Relaxed structures from a DFT study of the 180° domain wall on (11-20) in wurtzite Al0.667Sc0.167Ga0.167N

They can include metastable forms and reference structures, such as a clean host or a free molecule. Learned potentials proposed many of the starting structures, and made any amorphous part.

The alloy with the wall at one place (Al80Ga20N120Sc20), relaxed in r2SCAN+rVV10:
240
Lattice="10.1013 0 0 0 11.0443 0 -0.0417 2.7747 23.9952" pbc="T T T"
N 0.351 4.749 0.704
N 2.837 3.038 0.813
Al 9.825 3.015 0.849
Ga 4.82 3.066 0.848
Al 2.252 4.829 0.845
N 8.008 8.482 0.754
N 2.816 8.606 0.802
Al 4.74 8.573 0.809
Al 9.896 8.579 0.789
N 0.282 10.398 0.806
Al 2.247 10.395 0.847
Sc 7.439 10.393 0.844
Al 7.315 4.814 0.862
N 5.385 4.891 0.853
N 5.315 10.358 0.919
N 7.908 3.062 0.971
N 5.278 7.544 2.271
N 2.831 0.327 2.361
Al 4.749 0.337 2.396
Ga 9.867 0.333 2.44
Al 2.262 2.139 2.389
N 5.402 2.118 2.433
N 0.366 2.194 2.437
N 7.91 5.62 2.415
Sc 9.958 5.742 2.42
N 2.759 5.784 2.44
Al 4.717 5.761 2.378
Sc 7.348 7.563 2.402
Al 2.263 7.685 2.361
N 0.351 7.761 2.384
N 7.947 0.425 2.531
Al 7.312 2.175 2.5
N 5.373 4.842 3.923
N 2.806 8.66 3.885
Al 2.267 10.471 3.947
N 2.877 3.014 3.971
Al 4.782 3.027 3.986
Al 2.266 4.792 4.036
Al 7.298 4.837 3.993
Sc 4.867 8.603 3.989
Ga 9.815 8.626 4.034
N 5.359 10.594 3.985
N 7.909 3.04 4.088
Al 9.83 3.009 4.064
N 7.82 8.643 4.121
N 0.362 10.465 4.056
Ga 7.296 10.51 4.06
N 0.387 4.768 4.165
N 7.934 5.863 5.45
N 2.9 11.413 5.459
N 0.352 2.09 5.614
Al 2.258 2.136 5.558
Al 7.3 2.105 5.625
N 5.382 2.153 5.562
N 2.825 5.605 5.625
Ga 4.78 5.703 5.573
Al 9.821 5.774 5.604
N 0.216 7.608 5.646
Sc 2.285 7.592 5.584
Al 9.809 11.344 5.604
Al 4.782 11.413 5.55
N 5.413 7.55 5.7
Al 7.332 7.645 5.652
N 7.91 11.366 5.669
Al 4.75 2.992 7.131
N 5.366 4.748 7.129
N 0.237 10.366 7.122
N 5.362 10.452 7.108
N 7.986 2.879 7.188
N 2.811 2.995 7.199
Al 9.856 2.983 7.192
Al 2.183 4.812 7.22
N 0.224 4.856 7.224
Sc 7.426 4.853 7.188
Ga 4.821 8.584 7.241
N 7.876 8.576 7.223
Al 9.779 8.557 7.204
Sc 2.309 10.441 7.193
Al 7.299 10.405 7.179
N 2.883 8.48 7.322
N 5.452 2.099 8.626
Al 7.335 2.084 8.746
Sc 4.785 5.868 8.749
N 7.848 11.308 8.75
N 0.315 2.147 8.81
Al 2.216 2.156 8.82
N 2.677 5.775 8.802
Al 9.83 5.833 8.816
N 0.3 7.641 8.768
Al 2.199 7.62 8.824
Al 7.344 7.713 8.832
Ga 4.793 11.347 8.777
Ga 9.807 11.302 8.752
N 7.922 5.915 8.902
N 5.47 7.821 8.874
N 2.853 11.435 8.912
N 0.419 10.284 10.245
N 7.876 3.084 10.308
Al 9.843 8.539 10.348
Sc 4.822 3.02 10.357
N 2.733 3.106 10.374
Al 9.805 3.099 10.367
N 0.239 4.922 10.396
Al 2.145 4.9 10.4
N 5.484 4.932 10.4
Al 7.36 4.927 10.408
N 2.861 8.545 10.359
Al 4.778 8.644 10.399
N 7.957 8.563 10.391
Al 2.295 10.385 10.362
Ga 7.269 10.396 10.36
N 5.3 10.455 10.44
N 0.323 7.635 11.941
Al 2.214 7.652 11.908
Al 7.342 7.653 11.942
N 2.764 11.396 11.936
N 7.926 11.396 11.858
Sc 9.964 11.354 11.918
Al 2.216 2.196 11.956
Ga 7.303 2.153 11.963
N 0.333 2.316 11.972
N 2.706 5.808 11.989
N 7.868 5.8 12.023
Al 9.796 5.817 12
N 5.463 7.849 11.953
Al 4.715 11.319 12.041
N 5.363 2.02 12.073
Sc 4.806 5.881 12.062
N 2.865 8.632 13.358
N 2.772 3.04 13.528
Al 2.167 4.81 13.528
N 8.008 8.471 13.462
Al 9.897 8.517 13.534
Al 4.777 8.643 13.495
Ga 2.253 10.427 13.55
Ga 4.771 3.03 13.58
N 7.898 3.044 13.577
Al 9.802 3.1 13.555
Al 7.316 4.813 13.577
N 0.24 4.895 13.566
N 5.277 10.443 13.625
Sc 7.42 10.416 13.57
N 5.416 4.792 13.659
N 0.23 10.32 13.659
N 4.929 7.531 15.019
Sc 2.733 7.596 15.135
Al 2.895 2.146 15.204
N 9.879 2.168 15.235
N 2.307 5.626 15.21
N 0.055 7.612 15.217
N 2.328 11.399 15.238
N 4.816 2.129 15.284
Al 7.969 2.145 15.27
N 7.391 5.642 15.263
Al 0.404 5.747 15.253
Al 5.462 5.744 15.254
Sc 7.976 7.57 15.266
Ga 0.357 11.368 15.298
Al 5.436 11.423 15.259
N 7.356 11.432 15.381
N 2.254 3.111 16.667
Al 0.385 3.084 16.768
Al 5.479 3.07 16.773
N 7.394 3.059 16.826
Al 7.981 4.85 16.83
Al 2.925 4.861 16.787
N 4.841 4.87 16.816
N 9.882 4.889 16.823
Al 0.422 8.574 16.842
Sc 5.363 8.567 16.756
Ga 2.915 10.435 16.825
N 9.865 10.362 16.842
N 4.842 10.542 16.791
N 2.325 8.587 16.896
N 7.43 8.65 16.946
Al 7.97 10.452 16.868
N 4.896 2.191 18.31
Sc 2.831 2.148 18.385
Al 8.024 2.162 18.386
N 9.962 2.184 18.387
Al 0.398 5.794 18.393
N 2.299 5.768 18.393
Al 5.428 5.786 18.39
N 7.368 5.818 18.361
N 4.746 7.521 18.393
Al 2.87 7.61 18.415
Al 8.017 7.641 18.43
N 9.933 7.625 18.399
Ga 0.377 11.319 18.428
Ga 5.476 11.401 18.409
N 7.443 11.401 18.412
N 2.295 11.24 18.45
Al 7.989 4.916 19.93
N 2.313 8.613 19.919
Al 0.372 3.068 20.022
N 7.528 3.063 19.965
Al 2.886 4.891 20.012
N 9.889 4.887 19.953
N 4.787 5.016 20
N 7.5 8.544 20
Al 0.398 8.574 19.969
Sc 5.418 8.573 20.016
Al 2.892 10.422 20.009
Ga 7.998 10.417 19.988
N 4.786 10.546 20.026
N 2.287 3.099 20.136
Sc 5.438 3.06 20.061
N 9.943 10.394 20.053
N 7.331 5.907 21.395
Al 8.021 13.126 21.524
N 2.313 5.655 21.628
Ga 0.377 5.768 21.612
Al 5.431 5.854 21.561
Al 8.018 7.653 21.57
N 9.958 7.678 21.583
Al 0.423 11.323 21.599
N 2.304 11.322 21.597
Al 5.409 11.326 21.637
N 7.322 11.35 21.556
N 9.921 13.142 21.59
Sc 2.827 7.632 21.663
Al 2.851 13.15 21.656
N 4.72 13.059 21.703
N 4.873 7.617 21.753
N 7.332 2.949 22.992
Al 0.383 3.063 23.148
N 4.898 4.875 23.123
Sc 7.788 4.896 23.127
Ga 7.992 10.337 23.08
N 9.979 10.39 23.137
N 2.307 3.043 23.202
Ga 5.366 2.993 23.192
Al 2.92 4.813 23.179
N 9.891 4.827 23.209
N 7.392 8.498 23.159
Al 0.403 8.595 23.163
Al 5.451 8.602 23.215
Al 2.891 10.426 23.166
N 4.836 10.382 23.164
N 2.3 8.686 23.319
